Relaxed structures: Pnma Ca3AsN(100) on F-43m GaAs(110)

1 cell of Ca3AsN(100) on 3 of GaAs(110), with [001] along [1-1-2]; the film is strained by +3.3% and +3.0% in the plane and −1.5% along its normal. The learned potential PET-MAD placed the film on the substrate, for up to three pairs of terminations. DFT then relaxed up to 6 Å on each side of the interface, with the rest of the substrate held and the rest of the film rigid, and the same atoms of each slab alone.

The interface (50 As, 42 Ca, 36 Ga and 14 N atoms), relaxed in r2SCAN+rVV10:
142
Lattice="3.9949 5.6497 0 -7.9899 5.6497 0 0 0 60.48" pbc="T T F"
As -0.008 1.229 7.344
As -4.003 6.878 7.344
As -0.008 6.878 7.344
Ga -2.005 2.421 8.013
Ga -6 8.071 8.013
Ga -2.005 8.071 8.013
Ga -0.001 0.015 9.497
Ga -3.996 5.665 9.497
Ga -0.001 5.665 9.497
As -5.995 4.246 9.597
As -2 4.246 9.597
As 1.995 4.246 9.597
As -0.001 1.387 11.563
Ga -1.998 2.811 11.595
As -3.996 7.037 11.563
As -0.001 7.037 11.563
Ga -5.993 8.46 11.595
Ga -1.998 8.46 11.595
Ga 0 0 13.577
As -5.992 4.237 13.577
As -1.998 4.237 13.577
As 1.998 4.237 13.577
Ga -3.995 5.65 13.577
Ga 0 5.65 13.577
As 0 1.412 15.574
Ga -1.998 2.825 15.574
Ga 1.998 2.825 15.574
As -3.995 7.062 15.574
As 0 7.062 15.574
Ga -1.998 8.475 15.574
Ga 0 0 17.572
As -5.992 4.237 17.572
As -1.998 4.237 17.572
As 1.998 4.237 17.572
Ga -3.995 5.65 17.572
Ga 0 5.65 17.572
As 0 1.412 19.569
Ga -1.998 2.825 19.569
Ga 1.998 2.825 19.569
As -3.995 7.062 19.569
As 0 7.062 19.569
Ga -1.998 8.475 19.569
Ga 0 0 21.566
As -5.992 4.237 21.566
As -1.998 4.237 21.566
As 1.998 4.237 21.566
Ga -3.995 5.65 21.566
Ga 0 5.65 21.566
As 0 1.412 23.564
Ga -1.998 2.825 23.564
Ga 1.998 2.825 23.564
As -3.995 7.062 23.564
As 0 7.062 23.564
Ga -1.998 8.475 23.564
As 2.015 4.246 25.526
As -6.024 4.274 25.511
As -1.986 4.26 25.52
Ga -3.994 5.639 25.58
Ga 0.011 5.656 25.563
Ga -0.016 0.068 25.654
Ga -1.978 2.787 27.433
Ga 1.896 2.751 27.429
Ga -1.901 8.391 27.357
As -3.997 7.022 27.649
As 0.061 6.953 27.601
As -0.04 1.326 27.77
As 1.918 4.317 29.385
As -2.045 9.695 29.439
As -2.26 3.799 29.649
Ga -4.018 5.485 29.675
Ca -1.258 6.97 30.181
Ga -0.096 3.992 30.594
Ca -6.706 6.705 30.601
Ga -4.146 9.521 30.736
Ca 1.914 6.775 31.357
As -3.966 6.731 31.911
N -0.102 7.425 32.21
N -3.845 10.666 32.186
Ca -1.63 9.264 32.413
As -0.084 3.04 32.738
Ca -1.227 5.827 33.422
Ca -5.157 9.015 33.604
Ca -2.896 2.816 34.091
Ca -7.302 6.213 34.072
N -1.986 4.757 35.448
Ca -4.089 6.037 35.491
N -5.938 7.663 35.477
As -1.912 9.131 35.455
Ca 0.184 3.612 35.664
As 2.054 6.118 35.684
Ca -0.979 6.498 36.912
Ca -4.673 9.113 36.91
Ca -2.675 3.465 37.341
Ca -6.972 6.5 37.336
Ca 1.891 6.003 38.749
As -3.958 6.21 38.7
As 0.046 3.393 38.838
N 0.043 7.625 38.772
Ca -1.809 9.246 38.794
N -3.953 10.451 38.771
Ca -1.237 6.138 40.207
Ca -4.929 8.753 40.207
Ca -2.935 3.1 40.636
Ca -7.23 6.141 40.631
Ca 0.188 3.595 42.047
As -1.955 9.041 41.995
N -1.956 4.802 42.067
Ca -4.101 6.003 42.087
As 2.034 6.209 42.134
N -5.951 7.628 42.066
Ca -0.979 6.498 43.503
Ca -4.673 9.113 43.501
Ca -2.675 3.465 43.932
Ca -6.972 6.5 43.927
Ca 1.891 6.003 45.34
As -3.958 6.21 45.291
As 0.046 3.393 45.429
N 0.043 7.625 45.363
Ca -1.809 9.246 45.385
N -3.953 10.451 45.362
Ca -1.237 6.138 46.798
Ca -4.929 8.753 46.798
Ca -2.935 3.1 47.227
Ca -7.23 6.141 47.222
Ca 0.196 3.607 48.628
N -1.961 4.801 48.618
N -5.967 7.606 48.634
As -1.896 8.981 48.596
Ca -4.107 6.012 48.672
As 2.049 6.202 48.7
Ca -4.671 9.154 49.943
Ca -2.777 3.225 50.177
Ca -1.13 6.256 50.438
Ca -6.967 6.501 50.667
As 0.034 3.522 51.815
As -3.979 6.2 51.791
Ca -1.838 9.204 51.847
Ca 1.878 6.066 51.899
N -4.094 10.246 51.897
N 0.227 7.899 51.987
Ca -5.148 8.669 53.05
Ca -2.662 3.79 53.17

The strained slab of Pnma Ca3AsN(100) alone (14 As, 42 Ca and 14 N atoms), relaxed in r2SCAN+rVV10:
70
Lattice="3.9949 5.6497 0 -7.9899 5.6497 0 0 0 35.84" pbc="T T F"
Ca -1.27 5.767 6.812
Ca -6.728 6.596 6.937
N -0.149 7.324 7.969
Ca 1.933 6.042 8.118
Ca -1.806 9.15 8.068
N -3.8 10.648 8.065
As 0.071 3.397 8.175
As -3.955 6.077 8.151
Ca -4.942 8.747 9.333
Ca -2.791 3.341 9.568
Ca -1.102 6.348 9.795
Ca -7.207 6.065 10.029
Ca 0.198 3.566 11.308
N -1.948 4.783 11.346
N -5.931 7.629 11.331
As -1.953 9.027 11.267
Ca -4.094 5.99 11.355
As 1.985 6.241 11.361
Ca -0.97 6.483 12.767
Ca -4.664 9.097 12.765
Ca -2.666 3.449 13.196
Ca -6.963 6.485 13.191
Ca 1.9 5.987 14.604
As -3.949 6.194 14.554
N 0.052 7.61 14.627
Ca -1.8 9.23 14.648
N -3.944 10.436 14.626
As 0.055 3.377 14.692
Ca -1.227 6.123 16.061
Ca -4.92 8.737 16.061
Ca -2.926 3.085 16.49
Ca -7.221 6.125 16.485
As -1.946 9.026 17.849
Ca 0.197 3.58 17.901
N -1.947 4.787 17.922
Ca -4.092 5.988 17.942
N -5.941 7.612 17.92
As 2.043 6.193 17.989
Ca -0.97 6.483 19.358
Ca -4.664 9.097 19.356
Ca -2.666 3.449 19.787
Ca -6.963 6.485 19.782
As -3.949 6.194 21.145
Ca 1.9 5.987 21.195
N 0.052 7.61 21.218
Ca -1.8 9.23 21.239
N -3.944 10.436 21.217
As 0.055 3.377 21.283
Ca -1.227 6.123 22.652
Ca -4.92 8.737 22.652
Ca -2.926 3.085 23.082
Ca -7.221 6.125 23.077
Ca 0.205 3.591 24.483
N -1.952 4.785 24.472
Ca -4.098 5.996 24.527
N -5.958 7.59 24.488
As -1.887 8.966 24.451
As 2.058 6.186 24.554
Ca -4.662 9.139 25.797
Ca -2.768 3.21 26.032
Ca -1.121 6.24 26.293
Ca -6.958 6.486 26.521
As -3.97 6.184 27.646
As 0.043 3.507 27.669
Ca -1.829 9.188 27.702
Ca 1.887 6.05 27.753
N 0.236 7.883 27.841
N -4.085 10.231 27.752
Ca -5.139 8.654 28.905
Ca -2.653 3.775 29.024

The interface (50 As, 42 Ca, 36 Ga and 14 N atoms), relaxed in r2SCAN+rVV10:
142
Lattice="3.9949 5.6497 0 -7.9899 5.6497 0 0 0 60.48" pbc="T T F"
As -0.008 1.229 7.067
As -4.003 6.878 7.067
As -0.008 6.878 7.067
Ga -2.005 2.421 7.737
Ga -6 8.071 7.737
Ga -2.005 8.071 7.737
Ga -0.001 0.015 9.221
Ga -3.996 5.665 9.221
Ga -0.001 5.665 9.221
As -5.995 4.246 9.321
As -2 4.246 9.321
As 1.995 4.246 9.321
As -0.001 1.387 11.287
Ga -1.998 2.811 11.318
As -3.996 7.037 11.287
As -0.001 7.037 11.287
Ga -5.993 8.46 11.318
Ga -1.998 8.46 11.318
Ga 0 0 13.3
As -5.992 4.237 13.3
As -1.998 4.237 13.3
As 1.998 4.237 13.3
Ga -3.995 5.65 13.3
Ga 0 5.65 13.3
As 0 1.412 15.298
Ga -1.998 2.825 15.298
Ga 1.998 2.825 15.298
As -3.995 7.062 15.298
As 0 7.062 15.298
Ga -1.998 8.475 15.298
Ga 0 0 17.295
As -5.992 4.237 17.295
As -1.998 4.237 17.295
As 1.998 4.237 17.295
Ga -3.995 5.65 17.295
Ga 0 5.65 17.295
As 0 1.412 19.293
Ga -1.998 2.825 19.293
Ga 1.998 2.825 19.293
As -3.995 7.062 19.293
As 0 7.062 19.293
Ga -1.998 8.475 19.293
Ga 0 0 21.29
As -5.992 4.237 21.29
As -1.998 4.237 21.29
As 1.998 4.237 21.29
Ga -3.995 5.65 21.29
Ga 0 5.65 21.29
As 0 1.412 23.288
Ga -1.998 2.825 23.288
Ga 1.998 2.825 23.288
As -3.995 7.062 23.288
As 0 7.062 23.288
Ga -1.998 8.475 23.288
Ga -0.002 5.612 25.217
Ga -3.976 11.284 25.248
As 2.017 4.218 25.301
As -2.028 4.253 25.253
As -2.014 9.862 25.303
Ga -4.037 5.694 25.387
As -0.063 7.189 27.1
As 0.059 1.45 27.221
Ga -1.974 2.809 27.208
Ga -5.898 8.463 27.328
Ga -2.124 8.506 27.356
As -4.006 6.928 27.559
Ga -0.165 5.324 28.512
Ga -3.936 11.013 28.883
As -1.966 3.939 29.328
As 1.892 4.365 29.307
As -2.098 9.611 29.539
Ga -3.983 5.303 29.762
Ca -4.866 8.402 31.363
Ca -0.605 5.184 31.572
As -3.627 5.783 32.22
Ca 2.58 5.978 32.528
Ca -1.702 8.382 32.572
N 0.304 6.911 32.721
N -3.786 9.839 32.721
As 0.43 2.825 32.934
Ca -2.58 3.123 33.855
Ca -6.386 5.814 33.853
Ca -4.729 8.856 34.57
Ca -0.256 5.782 34.65
As -1.682 8.425 35.817
Ca 0.151 2.543 35.913
N -1.713 4.228 35.857
N -5.647 6.998 35.887
Ca -3.54 5.824 35.99
As 2.345 5.652 36.09
Ca -2.96 2.709 37.327
Ca -6.656 5.321 37.325
Ca -0.665 5.32 37.756
Ca -4.959 8.359 37.751
As -3.68 5.614 39.114
Ca 2.459 5.818 39.164
N 0.314 7.02 39.187
Ca -1.832 8.226 39.208
N -3.683 9.845 39.186
As 0.31 2.778 39.252
Ca -2.706 3.072 40.621
Ca -6.402 5.682 40.621
Ca -4.706 8.722 41.046
Ca -0.408 5.686 41.05
As -1.688 8.432 42.41
Ca 0.167 2.577 42.461
N -1.686 4.196 42.482
As 2.313 5.615 42.549
Ca -3.534 5.818 42.502
N -5.682 7.02 42.48
Ca -2.96 2.709 43.918
Ca -6.656 5.321 43.916
Ca -0.665 5.32 44.347
Ca -4.959 8.359 44.342
As -3.68 5.614 45.706
As 0.31 2.778 45.844
Ca 2.459 5.818 45.755
N 0.314 7.02 45.778
Ca -1.832 8.226 45.799
N -3.683 9.845 45.777
Ca -2.706 3.072 47.213
Ca -6.402 5.682 47.213
Ca -0.408 5.686 47.642
Ca -4.706 8.722 47.637
As -1.711 8.401 48.922
Ca 0.195 2.618 49.044
As 2.313 5.617 49.021
Ca -3.535 5.818 49.05
N -1.686 4.209 49.063
N -5.669 7.025 49.062
Ca -2.99 2.605 50.331
Ca -6.745 5.258 50.329
Ca -0.833 5.207 51.135
Ca -5.015 8.162 51.134
Ca 2.321 5.628 52.09
As 0.103 2.497 52.231
As -3.831 5.406 52.163
N 0.314 7.086 52.236
Ca -1.873 8.17 52.174
N -3.623 9.87 52.235
Ca -2.638 2.953 53.467
Ca -6.545 5.715 53.465

The strained slab of Pnma Ca3AsN(100) alone (14 As, 42 Ca and 14 N atoms), relaxed in r2SCAN+rVV10:
70
Lattice="3.9949 5.6497 0 -7.9899 5.6497 0 0 0 35.84" pbc="T T F"
Ca -0.803 5.396 6.93
Ca -4.869 8.271 6.929
As -3.522 5.863 8.144
N 0.258 6.925 8.142
N -3.78 9.781 8.141
As 0.424 2.969 8.206
Ca 2.438 5.816 8.22
Ca -1.729 8.396 8.284
Ca -2.57 3.153 9.278
Ca -6.394 5.856 9.276
Ca -0.418 5.774 10.062
Ca -4.637 8.757 10.06
Ca 0.14 2.565 11.35
N -1.711 4.172 11.319
N -5.719 7.005 11.318
Ca -3.597 5.755 11.358
As -1.714 8.418 11.352
As 2.311 5.635 11.453
Ca -2.993 2.689 12.765
Ca -6.689 5.3 12.763
Ca -0.698 5.299 13.194
Ca -4.993 8.338 13.189
As -3.714 5.594 14.553
Ca 2.426 5.797 14.602
N 0.28 6.999 14.625
Ca -1.865 8.205 14.646
N -3.717 9.825 14.624
As 0.277 2.757 14.691
Ca -2.739 3.051 16.06
Ca -6.435 5.662 16.06
Ca -0.442 5.665 16.489
Ca -4.74 8.701 16.484
As -1.721 8.411 17.848
Ca 0.133 2.556 17.9
N -1.72 4.176 17.92
Ca -3.567 5.797 17.94
N -5.715 6.999 17.919
As 2.279 5.594 17.987
Ca -2.993 2.689 19.356
Ca -6.689 5.3 19.355
Ca -0.698 5.299 19.785
Ca -4.993 8.338 19.78
As -3.714 5.594 21.144
Ca 2.426 5.797 21.193
N 0.28 6.999 21.216
Ca -1.865 8.205 21.238
N -3.717 9.825 21.215
As 0.277 2.757 21.282
Ca -2.739 3.051 22.651
Ca -6.435 5.662 22.651
Ca -0.442 5.665 23.08
Ca -4.74 8.701 23.075
As -1.744 8.38 24.36
Ca 0.161 2.598 24.482
N -1.719 4.188 24.501
As 2.28 5.596 24.459
Ca -3.569 5.797 24.488
N -5.702 7.005 24.5
Ca -3.024 2.585 25.769
Ca -6.778 5.237 25.767
Ca -0.867 5.186 26.573
Ca -5.049 8.142 26.572
Ca 2.287 5.607 27.528
As -3.864 5.386 27.601
Ca -1.907 8.15 27.612
As 0.069 2.476 27.669
N 0.281 7.066 27.674
N -3.657 9.85 27.673
Ca -2.671 2.933 28.905
Ca -6.579 5.695 28.904
